Relaxed structures from a DFT study of the reaction Si-O + H2O → Si-OH + H-O of one molecule with one Si-O bond in amorphous Na2Si2O5

They can include metastable forms, forms that only their symmetry keeps from distorting, and reference structures, such as a clean host or a free molecule. Many lattices were held, and may come from another functional. Learned potentials proposed many of the starting structures, and made any amorphous part.

A cell of the film after the reaction (2 H, 24 Na, 61 O and 24 Si atoms), relaxed in r2SCAN+rVV10:
111
Lattice="10.5863 -0.2178 0.1913 -0.2059 11.5864 0.1078 0.2022 0.1109 12.012" pbc="T T T"
O 6.424 1.348 0.234
Na 1.154 5.839 0.62
O 4.896 3.4 0.672
O 2.082 0.542 0.908
O 10.016 2.372 1.039
O 7.555 3.533 1.115
Si 9.192 3.71 1.089
Si 4.251 4.84 1.233
Na 3.887 11.074 1.172
O 3.913 8.082 1.335
O 9.154 9.695 1.42
Na 10.249 0.169 1.53
Na 1.653 2.61 1.574
O 2.746 4.579 1.744
O 5.265 5.373 2.321
O 8.739 7.207 2.29
O 9.486 4.593 2.484
Si 8.819 8.838 2.686
O 1.691 7.825 2.764
Si 3.305 8.239 2.843
H 3.402 3.415 2.943
Na 6.192 3.421 2.995
Na 6.169 7.182 3.026
O 3.286 9.861 3.078
Si 9.066 5.948 3.259
O 7.404 9.129 3.452
O 4.042 3.044 3.601
O 10.037 8.875 3.831
O 1.785 2.306 3.855
O 4.113 7.509 3.977
Si 0.589 7.963 3.952
Na 3.731 5.335 4.112
H 1.011 1.845 4.235
O 7.756 5.767 4.197
O 10.377 6.306 4.179
O 5.41 10.625 4.328
O 3.21 0.343 4.378
Si 3.807 10.545 4.481
Na 0.07 3.892 4.578
Si 3.366 1.948 4.658
Si 6.884 10.043 4.755
O 7.906 11.32 4.77
O 6.883 3.51 5.088
O 4.999 1.708 5.367
O 9.891 1.655 5.402
O 1.181 8.242 5.407
Si 7.609 4.899 5.603
O 3.378 9.679 5.768
Si 8.787 0.624 5.9
O 2.752 2.37 6.136
Si 6.228 2.377 6.092
O 6.818 9.163 6.079
Na 4.748 7.874 6.168
O 8.975 4.669 6.311
Na 1.078 0.575 6.377
O 1.317 4.585 6.377
O 3.958 4.738 6.426
O 6.42 5.689 6.477
Na 9.72 9.234 6.467
O 7.409 1.378 6.599
Na 0.088 6.32 6.634
Si 2.124 8.989 6.622
Si 2.617 3.837 6.808
O 9.096 11.219 7.142
O 1.215 10.078 7.326
Si 5.302 4.839 7.38
Na 10.156 3.088 7.475
O 5.868 3.276 7.453
O 2.747 7.858 7.548
Na 7.314 7.59 7.72
O 9.495 7.593 7.894
Na 7.078 10.696 7.961
O 3.305 0.855 8.433
O 0.729 1.643 8.354
O 2.726 3.48 8.443
O 4.997 5.505 8.765
Si 2.158 1.978 8.895
Na 7.604 2.607 8.916
Na 2.663 6.163 8.989
Na 10.298 10.801 9.022
O 4.758 10.279 9.123
Si 9.786 7.346 9.432
Si 4.187 0.044 9.505
O 0.303 6.238 9.473
Na 1.946 9.041 9.473
O 7.054 8.987 9.521
O 9.486 3.662 9.572
O 5.355 1.071 10.018
O 8.014 0.524 10.089
Na 4.524 3.533 10.05
O 8.579 6.311 10.089
Si 5.728 9.444 10.217
Si 9.665 5.046 10.283
O 10.23 8.611 10.282
O 2.276 1.983 10.549
Na 6.367 6.022 10.475
Na 10.017 1.713 10.608
O 6.717 3.689 10.643
O 4.895 8.218 10.849
O 2.999 11.12 10.822
Si 6.666 0.528 10.906
O 0.349 11.528 11.098
Na 8.655 9.963 11.218
Si 1.986 0.53 11.372
O 2.332 7.663 11.41
O 5.986 10.57 11.441
O 9.883 4.881 11.931
O 4.368 5.955 11.901
Si 3.838 7.523 11.873
Na 0.631 9.268 12.044
Si 6.58 3.116 12.095

A cell of the film with the gas or its products, at a minimum along the reaction's path (2 H, 24 Na, 61 O and 24 Si atoms), relaxed in r2SCAN+rVV10:
111
Lattice="12.013 0.8759 -0.0353 0.8504 10.7735 -0.0115 -0.0292 -0.0181 11.2346" pbc="T T T"
O 1.236 2.946 0.136
O 8.96 8.148 0.051
O 11.328 6.899 0.243
O 3.131 8.31 0.325
Na 8.248 1.359 0.359
O 7.602 10.37 0.461
Na 4.344 6.221 0.634
Na 3.053 1.496 0.67
O 5.132 10.036 0.679
O 7.244 3.433 0.91
Na 7.519 5.862 0.919
Na 1.32 7.071 1.206
Si 8.338 9.116 1.167
Si 4.021 9.17 1.406
Si 0.936 3.099 1.674
O 9.53 5.644 1.791
Si 10.952 6.298 1.762
O 9.467 9.92 2.022
O 11.954 2.732 2.107
O 4.872 3.94 2.091
O 12.198 5.332 2.088
O 2.838 5.646 2.141
O 7.412 8.11 2.063
Si 6.403 3.239 2.267
O 4.802 8.063 2.319
O 3.044 10.119 2.297
O 6.06 1.592 2.413
O 2.364 3.002 2.536
O 11.179 7.625 2.711
Si 3.413 4.321 2.822
O 9.923 1.219 2.96
O 0.992 8.592 2.98
Si 6.195 8.343 3.181
Si 11.264 2.075 3.406
O 6.3 9.95 3.413
Si 9.855 10.723 3.369
O 7.116 3.765 3.595
Si 2.116 9.675 3.584
Si 6.072 0.631 3.7
Si 11.85 8.619 3.792
Na 8.938 5.113 3.897
O 0.349 0.176 4.08
O 8.514 11.217 4.16
O 10.701 9.708 4.319
O 10.708 3.189 4.442
O 3.54 4.425 4.434
Na 2.899 6.742 4.461
O 6.243 7.437 4.47
Na 2.753 1.945 4.715
H 1.666 4.368 4.731
O 3.005 9.088 4.742
O 5.132 1.257 4.84
O 0.703 4.578 4.808
Na 5.832 5.114 4.809
H 0.53 5.586 4.751
O 12.536 7.928 5.028
Na 8.277 2.646 5.308
Si 11.433 4.272 5.541
O 10.417 5.533 5.536
O 0.904 2.477 5.785
Na 4.703 8.42 6.34
Na 7.409 7.25 6.449
Na 1.592 8.704 6.358
Si 5.073 1.543 6.461
O 6.267 2.637 6.634
O 7.455 4.952 6.582
Na 9.982 9.948 6.742
Na 3.384 4.325 6.827
O 3.648 2.049 6.859
Na 12.318 6.657 6.919
O 2.902 6.834 6.855
O 8.983 1.475 7.126
O 11.176 3.815 7.191
O 6.331 10.918 7.179
Na 11.123 1.354 7.542
Si 0.828 2.641 7.461
Si 6.74 3.909 7.531
Na 9.472 5.137 7.637
O 8.139 9.049 7.683
O 12.013 9.889 7.747
O 1.484 4.021 7.929
O 5.682 7.095 7.979
O 0.997 1.317 8.302
O 5.388 4.456 8.298
Si 7.339 10.267 8.297
Si 2.726 7.029 8.409
Si 8.533 1.799 8.621
O 7.711 3.293 8.711
Na 3.111 1.039 8.861
O 1.135 6.813 8.88
O 3.002 8.591 8.9
O 7.377 0.67 9.04
Si 5.257 5.973 9.011
Si 12.146 9.026 9.055
O 3.601 6.019 9.363
Na 7.415 7.614 9.41
O 10.718 8.399 9.453
O 6.334 9.758 9.527
O 9.357 6.098 9.707
O 9.614 1.929 9.807
Na 1.389 4.638 10.004
Na 12.049 2.072 10.32
Si 2.459 9.248 10.313
Na 5.843 3.367 10.395
O 6.016 5.931 10.424
Si 10.082 7.289 10.442
O 0.84 8.899 10.381
O 4.891 1.388 10.586
O 2.82 10.735 10.583
Na 9.076 4.057 10.731
Si 6.17 10.68 10.877

A cell of the film with the gas or its products, at a minimum along the reaction's path (2 H, 24 Na, 61 O and 24 Si atoms), relaxed in r2SCAN+rVV10:
111
Lattice="12.013 0.8759 -0.0353 0.8504 10.7735 -0.0115 -0.0292 -0.0181 11.2346" pbc="T T T"
O 0.979 3.017 0.133
Na 9.521 3.911 0.111
Na 8.26 1.244 0.182
O 3.225 8.282 0.281
Na 4.432 6.252 0.526
O 7.498 10.374 0.503
Na 2.92 1.51 0.55
O 11.218 7.113 0.609
Na 7.654 5.753 0.711
O 5.011 10.145 0.724
O 7.336 3.276 0.849
Si 8.277 9.088 1.097
Na 1.301 7.108 1.314
Si 4.003 9.136 1.432
Si 0.892 3.179 1.704
O 4.945 4.019 1.809
O 2.885 5.648 1.948
O 9.491 9.841 1.862
O 9.535 5.573 1.967
O 7.415 8.064 2.026
Si 6.387 3.205 2.147
Si 10.905 6.339 2.065
O 5.797 1.63 2.336
O 11.961 2.828 2.259
O 12.22 5.4 2.25
O 4.822 8.036 2.313
O 2.907 9.926 2.327
O 2.416 3.038 2.372
O 9.926 1.187 2.631
Si 3.512 4.346 2.613
O 11.037 7.533 3.171
Si 6.223 8.31 3.157
Si 9.812 10.755 3.152
O 1.009 8.322 3.315
Si 11.195 1.944 3.35
O 6.295 9.921 3.355
O 7.071 3.71 3.501
Si 5.989 0.643 3.583
Si 2.072 9.547 3.697
O 7.616 0.559 3.879
O 0.247 0.045 4.046
Na 8.761 5.191 4.033
O 3.747 4.387 4.209
Si 11.693 8.644 4.157
O 10.586 9.89 4.238
Na 2.968 6.776 4.397
H 1.929 4.658 4.455
O 6.299 7.413 4.451
Na 2.805 2.088 4.572
O 10.5 2.797 4.557
H 0.393 5.053 4.577
Na 5.86 5.083 4.741
O 5.128 1.172 4.827
O 1.313 5.352 4.755
O 3.033 9.142 4.873
O 10.779 5.384 5.097
Na 8.185 2.456 5.195
Si 11.246 3.945 5.498
O 0.855 2.669 5.581
O 11.964 8.398 5.671
Na 4.698 8.402 6.301
Si 5.058 1.636 6.397
O 6.241 2.765 6.437
Na 7.441 7.323 6.448
O 7.639 4.984 6.53
Na 1.582 8.874 6.571
O 3.619 2.154 6.736
Na 3.301 4.418 6.664
Na 10.141 9.791 6.743
Na 12.431 6.589 6.772
O 2.96 6.849 6.815
O 8.897 1.407 7.102
O 11.107 3.653 7.125
Si 0.844 2.612 7.307
O 6.319 11.127 7.301
Si 6.784 3.961 7.398
Na 11.03 1.322 7.601
O 8.107 9.158 7.681
O 1.439 3.955 7.891
O 5.721 7.164 7.931
O 1.047 1.211 7.998
O 5.423 4.532 8.121
Na 9.476 4.817 8.127
O 11.994 9.987 8.062
Si 7.329 10.365 8.343
Si 2.741 7.021 8.363
Si 8.512 1.817 8.592
O 7.662 3.281 8.605
Na 3.139 0.881 8.695
O 1.162 6.741 8.809
Si 5.298 5.998 8.916
O 2.956 8.583 8.883
O 7.403 0.703 9.159
Si 12.146 8.89 9.164
O 3.648 6.018 9.3
Na 7.39 7.71 9.384
O 10.764 8.123 9.492
O 6.293 9.816 9.547
O 9.656 2.038 9.71
Na 1.567 4.614 9.96
Na 12.053 2.134 10.117
O 9.469 5.85 10.093
Na 5.914 3.368 10.314
O 6.079 5.913 10.312
Si 2.417 9.175 10.332
O 2.66 10.704 10.517
O 4.811 1.427 10.554
Si 10.086 7.197 10.634
O 0.868 8.62 10.556
Si 6.083 10.729 10.905
O 8.809 8.129 11.16

A cell of the film with the gas or its products, at a minimum along the reaction's path (2 H, 24 Na, 61 O and 24 Si atoms), relaxed in r2SCAN+rVV10:
111
Lattice="12.013 0.8759 -0.0353 0.8504 10.7735 -0.0115 -0.0292 -0.0181 11.2346" pbc="T T T"
O 1.221 2.868 0.146
O 11.348 7.022 0.174
O 3.157 8.369 0.349
O 7.604 10.467 0.463
Na 8.275 1.425 0.564
Na 3.046 1.494 0.634
Na 7.632 5.896 0.693
Na 4.399 6.266 0.689
O 5.121 10.116 0.68
O 7.311 3.483 0.994
Si 8.377 9.205 1.104
Na 1.389 7.064 1.22
Si 4.052 9.218 1.436
Si 0.97 3.158 1.68
O 9.609 5.647 1.694
Si 11.002 6.366 1.674
O 12.33 5.489 1.919
O 7.465 8.122 1.926
O 4.872 3.909 1.988
O 9.469 9.987 2.028
O 2.928 5.707 2.226
O 11.929 2.915 2.253
Si 6.406 3.288 2.308
O 4.868 8.123 2.332
O 3.067 10.157 2.336
O 6.125 1.62 2.471
O 2.395 3.06 2.533
O 11.158 7.673 2.667
Si 3.486 4.341 2.841
O 9.958 1.26 2.948
O 1.027 8.604 2.995
Si 6.316 8.329 3.119
O 6.454 9.923 3.416
Si 9.907 10.758 3.382
Si 11.25 2.141 3.478
Na 8.361 5.705 3.578
Si 2.124 9.706 3.618
Si 6.167 0.627 3.734
O 7.027 3.865 3.653
Si 11.869 8.619 3.769
O 0.329 0.203 4.113
O 8.598 11.256 4.214
O 6.511 7.318 4.312
O 10.756 9.733 4.314
O 3.745 4.37 4.427
Na 2.867 6.64 4.491
Na 3.075 1.952 4.6
O 10.632 3.137 4.605
O 12.145 5.302 4.624
H 12.229 6.296 4.586
O 3.002 9.11 4.779
O 5.219 1.196 4.892
Na 5.829 5.152 4.993
O 12.512 7.843 4.979
H 1.175 3.258 5.19
Si 10.83 4.628 5.347
Na 8.224 2.905 5.374
O 9.572 5.559 5.389
O 1.33 2.475 5.766
Na 1.586 8.556 6.314
Na 7.631 7.059 6.401
Si 5.129 1.376 6.533
Na 4.716 8.522 6.538
O 6.311 2.45 6.807
Na 3.463 4.182 6.758
O 7.335 4.827 6.772
O 3.708 1.88 6.92
O 11.276 4.292 6.903
Na 0.54 5.744 6.88
O 2.921 6.791 6.857
Na 9.972 10.012 6.89
Na 11.271 1.322 6.973
O 6.391 10.7 7.139
O 9.146 1.684 7.237
Si 0.823 2.829 7.324
Si 6.664 3.757 7.704
O 8.178 8.882 7.724
O 12.084 9.95 7.712
Na 9.332 4.962 7.845
O 1.599 4.078 7.925
O 5.643 6.967 7.96
O 0.724 1.515 8.186
Si 7.401 10.131 8.303
O 5.287 4.313 8.42
Si 2.749 6.993 8.413
Si 8.594 1.788 8.733
O 1.143 6.815 8.828
Na 2.9 1.279 8.902
O 7.655 3.209 8.899
O 3.048 8.553 8.905
O 8.355 11.306 8.925
Si 5.214 5.88 9.029
Si 12.177 9.039 8.996
O 10.733 8.389 9.3
O 3.569 5.985 9.409
Na 7.364 7.523 9.393
O 6.387 9.705 9.56
O 9.322 6.112 9.785
O 9.575 1.91 9.999
Na 1.396 4.616 10.024
Na 11.952 2.012 10.211
Si 2.477 9.246 10.293
O 5.993 5.896 10.43
Si 10.092 7.363 10.373
O 0.862 8.866 10.354
O 4.884 1.397 10.501
O 2.785 10.758 10.486
Na 5.811 3.398 10.559
Si 6.175 10.705 10.846
Na 9.21 4.023 10.965
O 8.992 8.287 11.185

A cell of the film after the reaction (2 H, 24 Na, 61 O and 24 Si atoms), relaxed in r2SCAN+rVV10:
111
Lattice="12.013 0.8759 -0.0353 0.8504 10.7735 -0.0115 -0.0292 -0.0181 11.2346" pbc="T T T"
O 11.366 6.849 0.126
O 1.64 2.983 0.2
O 3.167 8.432 0.302
O 7.612 10.435 0.291
Na 8.254 1.428 0.505
Na 7.779 5.652 0.542
O 5.121 10.177 0.617
Na 4.404 6.224 0.685
O 7.239 3.426 0.952
Si 8.373 9.201 1.004
Na 3.612 1.744 1.125
Na 1.396 7.166 1.209
Si 4.073 9.265 1.386
Si 1.1 3.156 1.667
Si 11.033 6.378 1.704
O 9.596 5.786 1.805
O 7.432 8.156 1.812
O 9.434 10.01 1.933
O 11.998 2.815 1.953
O 12.285 5.382 2.036
O 4.829 3.888 2.053
Si 6.372 3.231 2.282
O 2.898 5.712 2.257
O 4.862 8.149 2.278
O 3.136 10.228 2.299
O 6 1.565 2.374
O 11.387 7.734 2.564
O 2.38 3.079 2.711
O 10.019 1.211 2.805
Si 3.482 4.383 2.929
Si 6.332 8.305 3.042
O 1.069 8.767 2.974
Si 11.29 2.144 3.258
Si 9.897 10.765 3.282
O 6.479 9.88 3.44
O 7.044 3.731 3.631
Si 2.197 9.827 3.599
Si 6.115 0.622 3.682
Na 8.399 5.611 3.654
Si 11.957 8.702 3.745
O 0.455 0.399 4.019
H 0.669 4.574 3.961
O 8.587 11.329 4.087
O 6.543 7.238 4.184
O 10.723 9.734 4.215
O 10.644 3.236 4.258
O 3.733 4.471 4.509
Na 2.924 6.8 4.491
O 5.139 1.234 4.796
O 0.592 4.082 4.799
O 3.045 9.257 4.794
Na 2.346 2.444 4.906
Na 5.855 5.107 4.894
O 0.616 7.166 5.019
Si 11.047 4.556 5.181
O 9.983 5.704 5.202
Na 8.292 2.72 5.303
Na 7.424 7.156 6.345
Si 4.956 1.425 6.409
Na 1.59 8.764 6.351
O 7.433 4.792 6.6
Na 0.775 5.701 6.579
O 6.146 2.485 6.747
O 11.247 3.999 6.693
Na 4.627 8.681 6.671
Na 10.017 9.944 6.74
O 3.513 1.945 6.794
Na 3.477 4.331 6.848
O 2.957 6.809 6.814
O 6.137 10.734 7.046
O 9.082 1.491 7.148
H 2.016 1.468 7.161
O 1.071 1.395 7.484
Si 6.704 3.776 7.568
Na 9.455 5.167 7.593
O 8.056 8.966 7.572
O 12.056 9.901 7.776
Si 0.397 2.876 7.885
O 1.526 3.993 7.861
O 5.698 7.024 7.929
Na 11.133 1.303 8.119
Si 7.209 10.163 8.158
O 5.376 4.389 8.327
Si 2.747 6.972 8.368
Si 8.461 1.667 8.607
O 7.704 3.194 8.742
O 7.22 0.603 8.812
O 1.152 6.716 8.75
O 3.005 8.537 8.858
Si 5.263 5.931 8.992
Si 12.165 8.902 8.981
O 11.577 3.629 9.203
O 10.738 8.201 9.233
Na 2.864 1.713 9.323
O 3.615 5.982 9.334
Na 7.388 7.606 9.387
O 6.241 9.715 9.446
O 9.235 6.062 9.757
O 9.458 1.618 9.866
Na 1.01 4.61 10.001
Si 2.416 9.23 10.239
Na 9.59 3.874 10.256
O 2.596 10.775 10.325
Na 5.916 3.407 10.414
O 6.014 5.918 10.404
Si 10.084 7.251 10.361
O 0.845 8.687 10.373
O 4.894 1.445 10.475
Si 6.156 10.723 10.742
Na 12.016 2.125 10.83
O 9.065 8.269 11.146

A cell of the film with the gas or its products, at a minimum along the reaction's path (2 H, 24 Na, 61 O and 24 Si atoms), relaxed in r2SCAN+rVV10:
111
Lattice="12.013 0.8759 -0.0353 0.8504 10.7735 -0.0115 -0.0292 -0.0181 11.2346" pbc="T T T"
O 8.921 7.99 0.038
Na 9.598 3.753 0.219
O 3.193 8.273 0.265
O 7.484 10.194 0.257
O 1.52 3.268 0.352
Na 7.985 1.283 0.531
O 11.348 6.936 0.515
Na 2.765 1.286 0.647
O 4.994 10.144 0.629
Na 7.747 5.773 0.724
Na 4.475 6.153 0.751
O 7.373 3.486 0.954
Si 8.314 9.067 1.085
Na 1.425 6.917 1.18
Si 4.028 9.127 1.379
Si 1.116 3.265 1.88
O 9.402 9.99 1.886
O 9.653 5.468 1.955
Si 10.996 6.282 2.019
O 4.99 3.993 2.108
O 7.471 8.082 2.068
O 12.082 2.879 2.23
O 6.159 1.597 2.273
Si 6.491 3.27 2.28
O 2.949 5.654 2.268
O 4.892 8.071 2.257
O 2.997 10.007 2.271
O 12.327 5.441 2.413
O 9.989 1.22 2.787
O 2.502 3.04 2.758
Si 3.579 4.358 2.962
O 10.995 7.585 2.996
O 0.954 8.477 2.99
Si 6.253 8.361 3.163
Si 9.874 10.757 3.248
O 6.345 9.98 3.323
Si 11.311 2.033 3.366
Si 6.106 0.67 3.587
O 7.197 3.686 3.648
Si 2.092 9.546 3.576
Si 11.81 8.627 3.935
O 0.38 0.116 4.032
Na 8.875 5.176 4.042
O 8.546 11.279 4.055
O 10.667 9.801 4.269
O 10.669 2.969 4.547
O 3.848 4.506 4.527
Na 2.619 6.589 4.549
O 6.317 7.49 4.473
O 5.144 1.345 4.678
Na 2.587 1.831 4.718
O 2.987 8.991 4.743
Na 5.951 5.173 4.785
O 12.482 8.133 5.245
Na 8.291 2.464 5.324
O 10.525 5.428 5.62
O 0.909 3.067 5.686
Si 11.258 4.04 5.67
Na 4.584 8.097 6.186
Si 5.061 1.554 6.304
Na 7.395 7.292 6.511
Na 1.622 9.286 6.533
O 6.275 2.609 6.58
O 7.487 4.965 6.568
Na 3.312 4.236 6.701
Na 0.467 5.621 6.665
O 3.643 2.029 6.755
Na 10.021 9.888 6.797
O 2.886 6.543 6.854
O 6.259 10.853 6.92
O 9.007 1.361 7.241
O 11.211 3.454 7.234
O 1.141 0.774 7.265
Si 0.922 2.341 7.273
Si 6.737 3.896 7.465
O 8.045 9.08 7.78
Na 9.454 4.901 7.89
O 11.97 9.782 7.905
O 5.656 7.075 7.98
Na 11.111 1.238 8.185
Si 7.135 10.304 8.188
O 1.588 3.399 8.256
O 5.394 4.411 8.275
Na 3.023 0.455 8.438
Si 2.651 6.827 8.384
Si 8.356 1.724 8.643
O 7.741 3.3 8.623
O 1.065 6.551 8.792
O 2.894 8.413 8.839
O 7.018 0.795 8.919
Si 5.252 5.931 8.995
Si 12.111 8.76 9.082
O 3.601 5.89 9.367
O 6.005 9.919 9.376
Na 7.228 7.797 9.512
O 10.693 8.094 9.473
Na 3.043 3.519 9.908
Na 12.11 4.725 9.877
O 9.226 1.662 9.987
O 9.655 5.7 10.045
H 10.613 2.053 10.192
O 11.495 2.572 10.251
Si 2.367 9.095 10.261
O 2.59 10.645 10.333
Na 6.133 3.349 10.359
O 6.039 5.908 10.395
H 0.225 1.1 10.514
O 0.828 8.531 10.459
Si 10.144 7.095 10.613
O 4.811 1.509 10.654
Si 6.036 10.754 10.805

A cell of the film with the gas or its products, at a minimum along the reaction's path (2 H, 24 Na, 61 O and 24 Si atoms), relaxed in r2SCAN+rVV10:
111
Lattice="12.013 0.8759 -0.0353 0.8504 10.7735 -0.0115 -0.0292 -0.0181 11.2346" pbc="T T T"
O 9.009 8.292 -0.027
Na 9.363 4.052 0.141
O 1.473 3.105 0.283
O 3.185 8.211 0.296
O 11.235 6.793 0.359
O 7.481 10.389 0.363
Na 8.241 1.304 0.528
Na 2.642 1.14 0.627
O 4.996 10.09 0.624
Na 4.341 6.098 0.68
Na 7.558 5.835 0.843
O 7.33 3.425 0.979
Si 8.3 9.193 1.089
Na 1.327 6.953 1.236
Si 4.034 9.081 1.391
Si 1.075 3.193 1.821
Si 10.933 6.263 1.928
O 9.388 10.043 1.945
O 9.536 5.549 1.981
O 7.457 8.118 1.978
O 4.958 4.011 2.098
O 12.077 2.801 2.2
Si 6.442 3.246 2.307
O 12.249 5.374 2.269
O 2.883 5.651 2.276
O 4.895 8.038 2.285
O 3.017 9.99 2.276
O 6.053 1.599 2.365
O 2.463 3.035 2.7
O 9.99 1.199 2.848
O 11.086 7.619 2.819
Si 3.534 4.347 2.935
O 0.957 8.519 2.987
Si 6.284 8.329 3.145
Si 9.857 10.761 3.316
Si 11.322 2.01 3.386
O 6.372 9.94 3.374
Si 2.112 9.553 3.59
Si 6.082 0.65 3.658
O 7.154 3.687 3.665
Si 11.814 8.612 3.88
O 0.399 0.112 4.071
Na 8.828 5.185 4.087
O 8.531 11.295 4.116
O 10.644 9.741 4.281
O 6.402 7.414 4.424
O 10.677 2.983 4.525
O 3.793 4.426 4.511
Na 2.604 6.581 4.53
O 5.114 1.266 4.784
Na 2.75 2.047 4.754
Na 5.905 5.128 4.833
O 2.993 8.969 4.755
O 12.474 8.059 5.169
Na 8.337 2.471 5.343
O 10.554 5.441 5.582
O 0.916 3.049 5.681
Si 11.263 4.044 5.653
Na 4.611 8.052 6.176
Si 5.109 1.498 6.41
Na 7.451 7.213 6.506
Na 1.61 9.394 6.511
O 6.354 2.53 6.618
O 7.553 4.886 6.584
Na 0.522 5.571 6.589
Na 3.325 4.22 6.721
O 2.915 6.503 6.801
Na 10.077 9.829 6.791
O 3.718 2.026 6.899
O 6.298 10.803 7.035
O 9.085 1.3 7.217
O 11.194 3.445 7.205
O 1.151 0.798 7.346
Si 0.893 2.358 7.29
Si 6.814 3.824 7.498
O 8.106 9.001 7.785
O 12.034 9.732 7.898
Na 9.519 4.854 8.01
O 5.67 6.975 7.962
O 1.572 3.457 8.219
O 5.462 4.325 8.299
Si 2.683 6.751 8.335
Si 7.231 10.227 8.255
Na 3.05 0.302 8.427
Na 11.232 1.162 8.431
Si 8.473 1.66 8.634
O 7.817 3.225 8.658
O 1.095 6.46 8.738
O 2.926 8.313 8.844
O 7.16 0.705 8.975
Si 5.256 5.847 8.996
Si 12.139 8.665 9.036
O 3.595 5.775 9.305
O 10.724 7.947 9.335
Na 7.322 7.594 9.468
O 6.125 9.826 9.453
Na 3.163 3.119 9.73
O 9.435 1.635 9.923
Na 0.454 4.404 9.913
O 9.128 5.947 10.029
H 10.551 2.599 10.112
O 11.182 3.401 10.221
Si 2.371 8.993 10.258
O 2.58 10.539 10.283
Na 6.13 3.269 10.373
O 5.972 5.855 10.427
O 0.839 8.386 10.448
Si 9.992 7.164 10.54
O 4.702 1.46 10.561
H 12.003 3.167 10.707
Si 6.031 10.747 10.821

A cell of the film with the gas or its products, at a minimum along the reaction's path (2 H, 24 Na, 61 O and 24 Si atoms), relaxed in r2SCAN+rVV10:
111
Lattice="12.013 0.8759 -0.0353 0.8504 10.7735 -0.0115 -0.0292 -0.0181 11.2346" pbc="T T T"
O 9.05 8.148 0.053
Na 7.754 1.478 0.194
O 2.991 8.679 0.243
O 0.945 3.105 0.317
Na 9.464 3.883 0.395
O 7.47 10.216 0.372
O 11.309 6.793 0.531
Na 4.325 6.485 0.592
O 4.915 10.449 0.623
Na 7.648 5.871 0.822
O 7.329 3.581 0.956
Si 8.34 9.1 1.139
Na 1.303 7.132 1.208
Si 3.937 9.418 1.343
Si 0.938 3.18 1.897
O 7.443 8.082 2.045
O 9.413 9.991 1.982
O 4.969 4.025 2.084
O 9.589 5.535 2.14
O 2.895 5.695 2.065
Si 10.978 6.269 2.088
O 4.828 8.264 2.096
O 6.2 1.645 2.311
Si 6.476 3.321 2.285
O 2.978 10.193 2.394
O 12.015 2.83 2.465
O 2.473 3.066 2.488
O 12.276 5.391 2.519
Si 3.502 4.4 2.791
O 9.967 1.23 2.958
O 11.08 7.641 2.964
O 0.968 8.569 3.031
Si 6.17 8.413 3.069
O 6.343 10.016 3.304
Si 9.847 10.759 3.337
Si 6.111 0.696 3.599
Si 11.275 1.987 3.603
O 7.169 3.758 3.657
Si 2.115 9.61 3.664
Si 11.836 8.674 3.95
O 8.52 11.268 4.143
O 0.344 0.076 4.267
Na 8.883 5.184 4.267
O 10.65 9.783 4.345
O 3.655 4.495 4.391
O 6.157 7.508 4.364
Na 2.616 6.605 4.482
Na 2.723 2.171 4.588
O 5.171 1.368 4.708
Na 5.822 5.173 4.723
O 10.656 2.881 4.82
O 3.014 8.98 4.786
O 12.526 8.148 5.239
Na 8.216 2.52 5.31
O 0.963 2.919 5.884
O 10.592 5.292 5.906
Si 11.298 3.89 5.965
Na 4.596 8 6.033
Si 5.078 1.683 6.31
O 6.141 2.902 6.503
Na 0.512 5.544 6.506
Na 7.352 7.447 6.476
Na 1.527 9.116 6.539
O 7.515 5.146 6.56
O 3.586 1.981 6.681
Na 9.963 9.988 6.712
O 2.989 6.581 6.786
Na 3.376 4.23 6.886
O 6.466 11.119 7.063
O 9.021 1.533 7.192
Si 1.111 2.221 7.457
O 11.364 3.308 7.52
Si 6.718 4.103 7.45
O 1.236 0.632 7.578
O 8.115 9.181 7.768
O 11.789 9.626 7.936
Na 4.265 10.666 7.922
O 5.627 7.333 7.987
Na 11.053 1.053 8.115
Na 9.494 5.039 8.064
O 5.398 4.677 8.245
Si 2.628 6.946 8.278
Si 7.33 10.449 8.287
O 1.748 3.209 8.51
O 1.073 6.413 8.544
Si 8.495 1.945 8.641
O 7.657 3.404 8.593
O 2.614 8.547 8.698
Si 5.225 6.173 8.992
Si 12.041 8.502 9.008
H 1.783 0.351 9.135
O 7.369 0.8 9.081
O 3.574 6.148 9.373
O 10.696 7.668 9.358
O 6.159 10.048 9.42
Na 7.343 7.867 9.509
O 9.516 2.104 9.875
O 3.11 10.672 9.88
Na 11.743 2.853 10.022
Na 1.517 4.694 10.099
Si 2.083 9.308 10.166
O 9.254 5.694 10.274
Na 5.976 3.685 10.402
O 5.995 6.14 10.399
O 0.811 8.105 10.407
O 0.855 10.496 10.389
H 12.011 10.991 10.592
O 5.194 1.645 10.71
Si 10.063 6.983 10.677
Si 6.104 10.864 10.865
Na 2.904 1.823 11.141
